Relaxed structures from a DFT study of an O vacancy near the interface of amorphous Al2O3 on amorphous InGaZn4O7

They can include metastable forms and reference structures, such as a clean host or a free molecule. Learned potentials proposed many of the starting structures, and made any amorphous part.

A periodic cell (Al52Ga11In11O154Zn44, charge +2), relaxed in r2SCAN:
272
Lattice="11 0 0 0 11 0 0 0 25.5228" pbc="T T T"
Zn 3.602 4.417 0.1
O 5.545 3.92 0.159
O 8.592 7.776 0.178
Zn 0.551 1.354 0.273
Zn 5.116 8.658 0.336
Al 10.668 4.608 0.421
Ga 6.651 0.508 0.516
Zn 2.221 6.937 0.457
Zn 10.523 7.893 0.497
O 7.017 9.738 0.575
In 7.567 5.833 0.676
O 3.242 8.825 0.839
O 6.01 7.216 1.409
Zn 8.627 2.298 1.459
O 2.997 5.583 1.497
O 3.961 1.824 1.639
O 10.426 1.548 1.869
O 6.872 1.364 2.13
O 7.771 3.983 2.075
O 0.884 7.595 2.111
In 7.747 8.461 2.126
O 10.839 4.498 2.205
In 5.712 3.193 2.268
Zn 4.482 6.539 2.395
Zn 1.363 5.694 2.648
O 8.69 6.606 2.57
Zn 2.372 8.905 2.697
O 1.703 10.721 2.742
Zn 10.772 10.873 2.849
Ga 3.062 0.953 3.011
O 9.543 9.369 2.962
Zn 0.343 2.766 3.194
O 4.898 4.882 3.317
In 8.955 4.821 3.649
Zn 10.484 7.693 3.552
O 3.796 7.898 3.654
O 6.94 9.578 3.661
Zn 6.303 0.607 3.846
O 2.183 2.426 3.792
O 4.387 10.975 3.823
O 5.464 2.508 4.381
O 1.973 5.453 4.488
Zn 5.256 8.959 4.463
Ga 8.643 10.009 4.601
O 10.203 3.344 4.73
In 3.457 3.833 4.655
O 10.299 0.156 4.81
Zn 5.742 5.767 4.832
O 0.938 8.388 4.855
O 9.986 6.29 5.049
Zn 2.612 7.292 5.112
O 7.67 0.434 5.347
O 7.571 5.032 5.278
Zn 0.917 10.282 5.457
O 6.349 7.395 5.587
Zn 4.297 0.551 5.68
In 0.392 4.796 5.764
O 8.936 8.624 5.781
Zn 9.434 1.594 5.885
Ga 8.124 6.863 5.913
O 4.657 4.67 6.095
O 2.455 0.236 6.207
In 6.451 3.254 6.169
O 5.029 9.765 6.232
In 10.747 7.885 6.612
O 1.863 3.568 6.669
O 3.276 7.717 6.864
Zn 6.644 10.794 6.897
O 5.411 1.461 7.033
Zn 1.537 1.661 7.012
O 8.204 2.475 7.114
Zn 5.383 8.146 7.257
O 0.768 9.487 7.433
Zn 2.915 9.602 7.397
O 0.611 6.129 7.455
O 10.725 1.474 7.575
O 8.772 6.895 7.726
Zn 4.684 5.119 7.977
O 6.246 4.029 8.215
Zn 2.367 6.797 8.255
O 6.772 9.598 8.414
Zn 4.241 1.178 8.546
Zn 9.704 2.859 8.501
Ga 1.984 3.841 8.52
O 5.595 6.753 8.557
Zn 0.047 10.834 8.619
Zn 6.99 2.319 8.743
Zn 7.293 5.623 8.846
O 2.605 2.141 8.925
Zn 10.256 5.71 8.943
O 3.876 10.301 8.964
In 8.374 8.502 9.144
O 3.131 5.109 9.156
O 8.796 4.471 9.297
O 0.402 3.97 9.414
O 9.524 10.146 9.698
O 5.673 1.398 9.919
O 2.408 7.706 9.899
O 8.557 2.031 10.02
Zn 5.713 10.217 10.045
O 10.44 7.165 10.216
O 1.183 10.953 10.224
O 7.527 7.083 10.419
Zn 5.521 7.305 10.405
In 2.858 9.609 10.717
Ga 8.574 0.389 10.826
In 2.122 1.693 10.947
Ga 8.434 3.678 11.04
Ga 1.07 7.263 11.046
Zn 3.451 5.138 11.194
Ga 5.422 2.492 11.34
O 6.613 3.913 11.336
O 4.779 8.861 11.301
O 7.161 10.403 11.342
Zn 0.415 4.372 11.352
Zn 10.797 10.001 11.38
O 3.739 3.214 11.676
Zn 8.995 6.941 11.702
O 9.617 4.943 11.775
O 3.381 0.34 11.919
O 4.931 6.134 11.94
O 1.671 5.754 12.039
O 1.181 8.813 12.035
O 9.806 0.444 12.185
O 0.796 2.669 12.2
O 9.359 8.651 12.612
Zn 6.488 5.333 12.734
O 8.486 2.652 12.771
Zn 4.689 7.798 13.002
Zn 7.694 9.527 12.965
O 5.591 1.663 13.114
Ga 10.216 2.001 13.142
Al 4.178 0.461 13.436
O 8.018 6.205 13.576
Zn 10.973 8.58 13.638
Zn 9.661 5.231 13.717
Zn 4.319 3.399 13.804
O 2.951 7.446 13.878
Ga 7.134 2.478 13.985
Al 1.88 6.028 13.983
O 0.107 6.673 14.15
Zn 1.639 2.633 14.163
O 2.705 4.385 14.204
O 6.324 8.182 14.2
O 10.513 3.681 14.342
O 6.179 4.076 14.317
O 4.214 9.851 14.273
O 0.306 1.198 14.374
O 7.082 10.616 14.495
O 3.351 1.472 14.62
O 1.203 9.558 14.84
Al 2.811 8.833 14.924
Al 7.622 7.196 14.995
Al 5.773 9.641 15.218
O 8.022 1.921 15.507
Al 0.308 10.929 15.508
Al 8.085 0.194 15.773
O 9.624 10.364 15.834
O 1.614 5.918 15.884
O 9.122 7.761 15.853
O 4.355 5.727 16.017
Al 10.976 6.747 16.003
O 4.532 3.251 16.118
Al 10.761 3.852 16.051
Al 2.92 4.489 16.103
Al 5.829 4.64 16.091
O 1.467 3.222 16.2
Al 4.129 1.545 16.255
O 6.998 6.143 16.275
O 5.165 0.096 16.406
O 9.931 5.379 16.525
O 3.148 8.379 16.597
O 6.554 8.986 16.715
Al 9.715 8.998 16.967
O 0.705 0.399 17.094
O 0.3 8.2 17.123
O 9.969 2.812 17.189
O 7.225 3.858 17.173
Al 8.202 2.348 17.357
Al 3.542 6.561 17.431
O 7.632 0.411 17.527
Al 1.336 1.944 17.453
Al 8.304 5.33 17.486
O 3.059 1.503 17.651
O 3.004 4.835 17.862
Al 6.442 7.654 17.915
Al 1.907 8.71 17.878
Al 6.05 10.476 17.886
O 5.043 6.704 18.431
O 7.693 6.627 18.631
O 9.387 9.562 18.648
O 2.437 7.25 18.677
O 1.009 2.974 18.846
O 2.345 10.101 18.9
O 9.16 4.638 19.032
O 5.874 9.054 19.034
O 5.159 0.471 19.143
Al 3.374 0.556 19.093
O 8.833 1.955 19.075
Al 10.173 3.171 19.111
Al 2.392 4.129 19.292
Al 9.04 0.244 19.36
O 3.654 3.077 20.038
Al 10.003 8.624 20.046
O 1.264 5.299 20.112
Al 5.361 6.18 20.074
O 0.741 8.555 20.142
Al 8.25 5.653 20.172
O 10.733 0.327 20.301
O 6.502 4.846 20.293
Al 1.943 7.091 20.356
O 9.377 7.082 20.42
Al 1.317 10.288 20.49
O 7.718 10.96 20.547
Al 4.976 8.837 20.573
O 2.528 0.748 20.687
Al 6.048 0.572 20.753
O 3.958 5.422 20.759
O 10.562 3.098 20.939
Al 5.181 3.807 20.928
O 3.29 8.375 21.013
O 5.9 7.437 21.188
O 5.463 2.104 21.297
Al 3.423 2.099 21.55
Al 0.673 4.356 21.465
O 9.508 9.283 21.623
O 5.183 10.243 21.565
Al 10.717 1.507 21.714
O 8.537 5.582 22.024
O 2.236 3.617 22.106
O 1.919 6.61 22.123
Al 9.092 7.336 22.168
Al 8.358 10.543 22.243
O 0.985 10.138 22.404
O 9.197 1.184 22.509
Al 3.417 5.34 22.554
O 4.855 4.174 22.741
Al 3.034 8.046 22.802
O 6.836 0.355 23.032
O 3.705 1.087 22.992
O 0.952 1.671 23.033
O 10.899 4.771 23.02
O 7.713 7.958 23.02
Al 6.036 7.286 23.091
Al 2.142 0.284 23.213
O 4.29 6.849 23.185
O 10.525 7.522 23.207
O 7.598 3.421 23.38
Al 9.014 4.603 23.372
Al 10.62 9.332 23.396
Al 5.045 10.62 23.364
Al 7.888 1.698 23.582
O 3.291 9.723 23.579
Al 0.877 6.358 23.682
Al 1.602 3.35 23.866
O 8.996 9.995 23.902
Al 6.088 4.256 24.001
O 5.804 8.92 24.043
O 2.336 5.109 24.078
O 6.606 5.918 24.2
O 1.977 7.783 24.266
Al 7.744 8.921 24.566
O 2.972 2.803 24.843
O 5.066 0.406 25.081
O 9.091 4.76 25.148
Al 2.154 9.44 25.082
O 0.335 9.488 25.1
O 2.141 0.328 25.162
O 0.393 3.192 25.212
O 8.017 1.511 25.301
O 0.352 6.145 25.44
Al 3.647 1.373 25.473

A periodic cell (Al52Ga11In11O154Zn44), relaxed in r2SCAN:
272
Lattice="11 0 0 0 11 0 0 0 25.5228" pbc="T T T"
O 2.175 0.324 0.017
Al 3.619 1.354 0.062
Zn 3.549 4.379 0.071
Zn 0.548 1.33 0.213
O 5.492 3.863 0.192
O 8.568 7.774 0.19
Al 10.673 4.581 0.349
Zn 2.269 6.941 0.343
Zn 5.085 8.647 0.38
Ga 6.643 0.51 0.517
Zn 10.522 7.916 0.469
O 7.002 9.74 0.582
In 7.563 5.831 0.686
O 3.202 8.835 0.791
Zn 8.617 2.307 1.437
O 6.002 7.211 1.439
O 2.986 5.602 1.458
O 3.949 1.869 1.721
O 10.423 1.555 1.847
O 6.872 1.364 2.131
O 7.752 3.98 2.079
O 10.846 4.471 2.141
O 0.855 7.607 2.101
In 7.741 8.463 2.129
In 5.694 3.191 2.292
Zn 4.461 6.519 2.394
Zn 1.341 5.71 2.583
O 8.673 6.599 2.576
Zn 2.356 8.886 2.628
Zn 10.719 10.894 2.814
O 9.535 9.363 2.973
Ga 3.045 0.944 3.065
O 1.67 10.669 3.054
Zn 0.334 2.781 3.172
O 4.865 4.876 3.34
Zn 10.478 7.68 3.542
In 8.938 4.815 3.648
O 3.788 7.904 3.632
O 6.947 9.577 3.674
O 2.157 2.427 3.817
O 4.407 10.973 3.821
Zn 6.317 0.61 3.854
O 5.479 2.5 4.4
O 1.94 5.46 4.449
Zn 5.249 8.957 4.454
Ga 8.649 10.009 4.623
O 10.199 3.366 4.713
In 3.417 3.845 4.682
O 10.285 0.159 4.807
Zn 5.732 5.755 4.85
O 0.926 8.369 4.852
O 9.947 6.303 5.044
Zn 2.605 7.29 5.086
Zn 1.033 10.317 5.222
O 7.558 5.011 5.283
O 7.666 0.429 5.371
O 6.354 7.386 5.586
Zn 4.319 0.552 5.689
In 0.375 4.823 5.759
O 8.923 8.638 5.828
Zn 9.438 1.575 5.914
Ga 8.13 6.854 5.922
O 4.646 4.658 6.11
O 2.465 0.253 6.167
In 6.454 3.24 6.185
O 5.032 9.756 6.223
In 10.765 7.952 6.608
O 1.846 3.584 6.656
O 3.274 7.704 6.841
Zn 6.638 10.78 6.918
O 5.417 1.454 7.05
Zn 1.54 1.654 7.003
O 8.214 2.478 7.14
Zn 5.37 8.14 7.261
O 0.581 6.168 7.431
O 0.814 9.508 7.438
Zn 2.882 9.601 7.373
O 10.726 1.49 7.579
O 8.732 6.86 7.742
Zn 4.679 5.108 7.996
O 6.249 4.028 8.221
Zn 2.358 6.782 8.235
O 6.747 9.579 8.424
Zn 9.723 2.869 8.534
Ga 1.986 3.822 8.524
Zn 4.252 1.175 8.578
O 5.592 6.746 8.561
Zn 0.077 10.847 8.604
Zn 7.007 2.335 8.775
O 2.574 2.102 8.878
Zn 7.297 5.613 8.853
Zn 10.243 5.725 8.939
O 3.87 10.284 8.932
O 3.117 5.108 9.144
In 8.34 8.471 9.154
O 8.794 4.461 9.336
O 0.392 4.009 9.389
O 9.509 10.131 9.626
O 5.712 1.381 9.925
O 2.367 7.691 9.873
O 8.573 2.029 10.07
Zn 5.669 10.19 10.071
O 10.426 7.162 10.233
O 1.174 10.955 10.234
O 7.525 7.051 10.44
Zn 5.52 7.256 10.426
In 2.845 9.581 10.684
Ga 8.53 0.334 10.759
In 2.178 1.67 10.971
Ga 8.439 3.68 11.087
Ga 1.065 7.241 11.06
Zn 3.451 5.09 11.248
O 4.749 8.801 11.29
Zn 10.764 9.935 11.305
O 7.158 10.324 11.321
Ga 5.42 2.454 11.378
O 6.626 3.872 11.383
Zn 0.385 4.375 11.359
O 3.719 3.167 11.487
O 3.528 0.286 11.791
O 9.595 4.958 11.822
Zn 8.986 6.939 11.75
O 1.665 5.736 12.044
O 4.933 6.106 11.967
O 1.187 8.817 12.008
O 9.732 0.341 12.142
O 0.698 2.619 12.078
O 9.358 8.659 12.609
Zn 6.471 5.289 12.782
O 8.561 2.701 12.912
Ga 10.22 1.868 13.019
Zn 4.674 7.78 13.024
Zn 7.7 9.565 13.015
O 5.674 1.607 13.123
Al 4.124 0.516 13.409
O 8 6.202 13.638
Zn 10.992 8.699 13.632
Zn 9.615 5.177 13.792
O 2.932 7.471 13.918
Zn 4.328 3.249 14.042
Al 1.868 6.012 14.007
Ga 7.163 2.409 14.074
O 0.16 6.816 14.134
O 6.311 8.279 14.144
O 3.174 1.691 14.186
Zn 1.555 2.74 14.156
O 2.829 4.492 14.233
O 0.188 1.279 14.389
O 6.229 4.044 14.352
O 10.863 3.955 14.391
O 4.191 9.972 14.36
O 7.161 10.623 14.608
O 1.229 9.676 14.817
Al 2.809 8.891 14.941
Al 7.571 7.289 14.989
Al 5.747 9.746 15.271
Al 0.349 0.044 15.546
O 8.025 1.883 15.679
O 9.05 7.907 15.811
O 1.414 5.735 15.94
Al 10.923 6.867 15.923
O 9.694 10.459 15.932
Al 8.083 0.158 15.98
Al 0.161 4.218 16.113
Al 5.901 4.719 16.078
O 4.365 5.734 16.069
O 1.697 3.196 16.234
O 4.638 3.256 16.17
Al 3.057 4.407 16.156
O 6.928 6.297 16.308
O 9.9 5.564 16.498
O 5.372 0.231 16.581
O 3.12 8.331 16.578
O 6.251 8.858 16.725
O 7.392 4.038 17.019
O 0.304 8.231 17.035
Al 9.723 9.041 16.98
O 0.83 0.54 17.084
O 10.216 3.14 17.147
Al 8.498 2.677 17.227
Al 4.88 1.861 17.274
Al 1.601 1.989 17.513
Al 8.417 5.442 17.491
Al 3.577 6.502 17.513
O 7.732 10.919 17.717
Al 1.881 8.627 17.831
O 3.25 1.483 17.921
O 3.065 4.771 17.945
Al 6.415 7.499 17.895
Al 6.06 10.253 17.985
O 5.041 6.583 18.528
O 7.763 6.632 18.638
O 2.412 7.199 18.651
O 9.502 9.427 18.687
O 9.002 1.879 18.777
O 2.19 10.016 18.83
O 1.164 2.947 18.941
O 9.148 4.57 19.031
Al 10.321 3.174 19.06
O 6.016 8.85 19.134
Al 8.98 0.151 19.189
Al 3.302 0.325 19.24
O 5.076 0.142 19.31
Al 5.683 3.049 19.523
Al 2.507 4.183 19.507
O 6.443 4.651 20.036
O 3.886 3.111 20.146
O 1.113 5.303 20.068
Al 9.993 8.46 20.067
Al 8.181 5.576 20.155
Al 5.201 5.887 20.154
O 0.72 8.401 20.165
O 10.673 0.268 20.277
Al 2.014 6.96 20.358
Al 1.161 10.137 20.431
O 9.386 6.927 20.49
O 7.793 10.918 20.524
Al 5.046 8.629 20.605
O 3.552 5.59 20.667
O 2.444 0.39 20.791
Al 6.114 0.362 20.832
O 10.518 3.063 20.914
O 3.312 8.34 21.002
O 5.928 2.088 21.058
O 5.851 7.145 21.236
Al 0.53 4.411 21.446
O 9.459 9.171 21.615
Al 10.753 1.463 21.657
O 5.33 9.996 21.656
Al 4.353 2.626 21.819
O 8.318 5.539 22.032
O 2.114 3.823 22.083
O 1.811 6.648 22.164
Al 9.01 7.29 22.195
Al 8.423 10.529 22.199
O 0.937 10.063 22.373
O 9.251 1.166 22.533
Al 3.256 5.33 22.536
Al 2.36 0.324 22.575
O 3.989 1.152 22.747
O 4.703 4.08 22.829
Al 2.962 8.077 22.77
O 1.079 1.62 22.924
O 6.848 0.348 22.986
O 10.73 4.851 22.979
Al 5.963 7.211 23.122
O 7.63 7.901 23.055
O 4.192 6.83 23.196
O 10.417 7.514 23.288
O 7.528 3.378 23.427
Al 8.912 4.597 23.362
Al 10.612 9.32 23.398
Al 5.078 10.586 23.38
O 3.254 9.863 23.499
Al 7.911 1.668 23.57
Al 0.788 6.371 23.675
Al 1.641 3.26 23.78
O 8.959 9.965 23.875
Al 6.015 4.207 24.031
O 2.268 5.106 24.135
O 5.75 8.884 24.097
O 1.917 7.885 24.242
O 6.512 5.869 24.253
Al 7.707 8.901 24.558
O 3.013 2.73 24.766
Al 2.114 9.581 25.03
O 5.051 0.431 25.086
O 0.379 3.157 25.104
O 9.056 4.736 25.147
O 0.286 9.561 25.112
O 8.032 1.471 25.295
O 0.326 6.155 25.444

A periodic cell (Al52Ga11In11O154Zn44, charge +1, net moment 1 μB), relaxed in r2SCAN:
272
Lattice="11 0 0 0 11 0 0 0 25.5228" pbc="T T T"
Al 3.619 1.382 0.045
Zn 3.567 4.415 0.083
O 5.514 3.914 0.156
O 8.576 7.79 0.159
Zn 0.545 1.344 0.257
Al 10.664 4.602 0.371
Zn 2.21 7.021 0.44
Zn 5.092 8.664 0.365
Ga 6.628 0.515 0.516
Zn 10.51 7.932 0.495
O 6.993 9.743 0.558
In 7.552 5.821 0.679
O 3.212 8.884 0.79
Zn 8.607 2.293 1.436
O 2.987 5.626 1.444
O 5.992 7.221 1.393
O 3.962 1.885 1.699
O 10.407 1.552 1.843
O 6.868 1.359 2.121
O 7.757 3.971 2.052
O 0.892 7.619 2.091
In 7.744 8.454 2.121
O 10.852 4.484 2.152
In 5.708 3.204 2.294
Zn 4.476 6.526 2.396
O 8.64 6.572 2.52
Zn 1.364 5.688 2.619
Zn 2.405 8.909 2.663
Zn 10.71 10.89 2.8
O 9.557 9.333 2.96
O 1.683 10.688 3.028
Ga 3.068 0.969 3.058
Zn 0.331 2.777 3.186
O 4.876 4.885 3.333
In 8.942 4.816 3.636
Zn 10.533 7.692 3.562
O 3.816 7.91 3.642
O 6.971 9.582 3.662
O 2.162 2.428 3.815
O 4.412 10.981 3.823
Zn 6.329 0.623 3.866
O 5.499 2.509 4.394
O 1.962 5.468 4.474
Zn 5.291 8.95 4.469
Ga 8.67 10.001 4.623
O 10.192 3.353 4.716
In 3.436 3.841 4.698
O 10.31 0.147 4.793
Zn 5.755 5.763 4.842
O 0.979 8.396 4.863
O 9.968 6.33 5.012
Zn 2.647 7.282 5.115
Zn 1.096 10.349 5.121
O 7.579 5.023 5.282
O 7.691 0.429 5.364
O 6.375 7.396 5.586
Zn 4.32 0.531 5.699
In 0.376 4.817 5.767
Zn 9.447 1.583 5.886
Ga 8.157 6.863 5.918
O 8.947 8.653 5.857
O 4.676 4.673 6.113
O 2.465 0.214 6.2
In 6.47 3.255 6.182
O 5.066 9.757 6.235
In 10.807 7.972 6.608
O 1.875 3.557 6.654
O 3.302 7.697 6.878
Zn 6.67 10.78 6.915
O 5.435 1.451 7.047
Zn 1.515 1.645 6.959
O 8.225 2.473 7.134
Zn 5.372 8.127 7.258
O 0.606 6.166 7.446
Zn 2.871 9.586 7.421
O 10.73 1.453 7.588
O 0.857 9.408 7.606
O 8.735 6.843 7.748
Zn 4.697 5.12 7.993
O 6.256 4.018 8.245
Zn 2.354 6.807 8.277
Zn 4.249 1.15 8.541
Zn 9.722 2.863 8.504
Ga 2 3.811 8.507
O 6.789 9.609 8.452
O 5.607 6.754 8.584
Zn 0.069 10.822 8.625
Zn 7.01 2.299 8.744
Zn 7.314 5.617 8.832
O 2.625 2.121 8.943
Zn 10.266 5.718 8.92
O 3.892 10.273 8.98
In 8.386 8.477 9.126
O 3.135 5.085 9.162
O 8.813 4.467 9.328
O 0.414 3.962 9.4
O 9.531 10.125 9.72
O 5.693 1.367 9.915
O 2.477 7.634 9.972
O 8.575 2.022 10.061
Zn 5.73 10.198 10.071
O 10.475 7.123 10.259
O 1.201 10.935 10.254
Zn 5.55 7.299 10.434
O 7.55 7.086 10.454
In 2.873 9.586 10.725
Ga 8.582 0.363 10.836
In 2.151 1.668 10.957
Ga 8.468 3.669 11.052
Ga 1.101 7.226 11.088
Zn 3.47 5.126 11.166
Ga 5.468 2.434 11.349
Zn 0.423 4.348 11.33
O 4.788 8.841 11.35
O 6.656 3.853 11.404
Zn 10.809 9.978 11.37
O 7.147 10.439 11.407
O 3.796 3.192 11.699
Zn 9.026 6.929 11.725
O 9.638 4.921 11.811
O 3.397 0.321 11.964
O 4.946 6.096 11.968
O 1.688 5.698 12.078
O 1.202 8.797 12.053
O 9.815 0.422 12.201
O 0.824 2.654 12.202
O 9.354 8.644 12.647
Zn 6.503 5.292 12.752
O 8.566 2.691 12.901
Zn 4.658 7.748 13.023
Zn 7.697 9.533 13.003
O 5.653 1.596 13.124
Ga 10.278 1.96 13.144
Al 4.207 0.435 13.474
O 8.023 6.143 13.614
Zn 10.991 8.625 13.64
Zn 4.327 3.374 13.711
Zn 9.634 5.112 13.756
O 2.926 7.365 13.949
Ga 7.161 2.41 14.026
Al 1.838 5.94 13.99
O 0.121 6.723 14.135
Zn 1.658 2.637 14.202
O 6.323 8.173 14.195
O 2.782 4.366 14.27
O 4.204 9.825 14.33
O 0.366 1.169 14.369
O 10.726 3.74 14.406
O 6.165 3.996 14.36
O 7.091 10.597 14.59
O 3.456 1.499 14.667
Al 2.801 8.789 14.948
O 1.225 9.572 14.885
Al 7.598 7.175 14.99
Al 5.765 9.602 15.259
O 8.075 1.882 15.611
Al 0.332 10.951 15.556
O 9.082 7.797 15.821
Al 8.077 0.149 15.898
O 1.339 5.625 15.914
Al 10.845 6.788 15.935
O 9.649 10.376 15.86
Al 0.104 4.13 16.09
Al 5.849 4.617 16.096
O 4.347 5.685 16.053
O 1.667 3.119 16.244
Al 3.04 4.362 16.18
Al 4.153 1.516 16.339
O 4.623 3.213 16.326
O 6.979 6.118 16.273
O 5.188 0.073 16.483
O 9.827 5.44 16.481
O 3.113 8.257 16.6
O 6.428 8.883 16.752
Al 9.711 8.988 16.957
O 0.665 0.457 17.145
O 0.281 8.161 17.073
Al 8.483 2.579 17.232
O 10.225 3.033 17.19
O 7.263 3.876 17.209
Al 1.399 1.946 17.542
Al 8.309 5.392 17.472
Al 3.571 6.527 17.473
O 7.669 0.129 17.65
O 3.108 1.429 17.765
O 3.035 4.804 17.928
Al 1.865 8.613 17.88
Al 6.405 7.623 17.99
Al 6.028 10.409 17.957
O 5.039 6.642 18.495
O 7.733 6.662 18.628
O 9.4 9.47 18.633
O 2.423 7.179 18.672
O 2.321 10.031 18.817
O 8.925 1.942 18.872
O 1.136 2.961 18.962
O 9.142 4.616 19.028
Al 10.273 3.206 19.104
O 5.845 9.009 19.101
Al 8.961 0.197 19.189
Al 3.359 0.436 19.198
O 5.178 0.474 19.251
Al 2.469 4.213 19.453
Al 5.627 3.24 19.917
O 6.421 4.758 20.046
O 0.724 8.474 20.046
Al 9.992 8.558 20.027
O 3.876 3.101 20.059
O 1.122 5.296 20.098
Al 8.258 5.67 20.143
Al 5.178 6.021 20.14
O 10.676 0.288 20.225
Al 2 6.98 20.365
O 9.407 7.018 20.45
Al 1.21 10.188 20.379
O 7.765 10.932 20.507
Al 4.957 8.725 20.612
O 3.573 5.592 20.661
O 2.456 0.478 20.751
Al 6.12 0.457 20.894
O 10.52 3.071 20.928
O 3.254 8.369 21.009
O 5.882 2.167 21.209
O 5.838 7.27 21.194
Al 0.591 4.361 21.465
O 9.478 9.221 21.591
O 5.209 10.12 21.603
Al 10.735 1.457 21.652
Al 4.025 2.715 21.909
O 8.392 5.579 21.994
O 2.244 3.719 22.052
O 1.816 6.655 22.155
Al 9.041 7.345 22.173
Al 8.411 10.538 22.193
O 0.933 10.094 22.316
O 9.222 1.178 22.496
Al 2.32 0.336 22.572
Al 3.291 5.388 22.552
O 3.907 1.188 22.777
O 4.701 4.135 22.796
Al 2.949 8.103 22.789
O 6.826 0.365 22.921
O 1.045 1.647 22.915
O 10.795 4.812 22.979
O 7.641 7.959 23.008
Al 5.975 7.268 23.108
O 4.206 6.872 23.165
O 10.448 7.535 23.248
Al 8.939 4.617 23.345
O 7.544 3.413 23.376
Al 10.624 9.345 23.393
Al 5.04 10.613 23.379
Al 7.888 1.694 23.545
O 3.23 9.875 23.484
Al 0.81 6.384 23.692
Al 1.621 3.287 23.825
O 8.966 9.992 23.858
Al 6.029 4.242 23.997
O 5.739 8.924 24.049
O 2.256 5.104 24.081
O 6.538 5.904 24.181
O 1.93 7.884 24.255
Al 7.723 8.923 24.553
O 3.033 2.775 24.752
Al 2.117 9.605 25.042
O 5.045 0.453 25.056
O 0.386 3.174 25.138
O 9.066 4.76 25.118
O 0.294 9.572 25.09
O 7.994 1.487 25.262
O 0.321 6.17 25.438
O 2.17 0.362 25.491
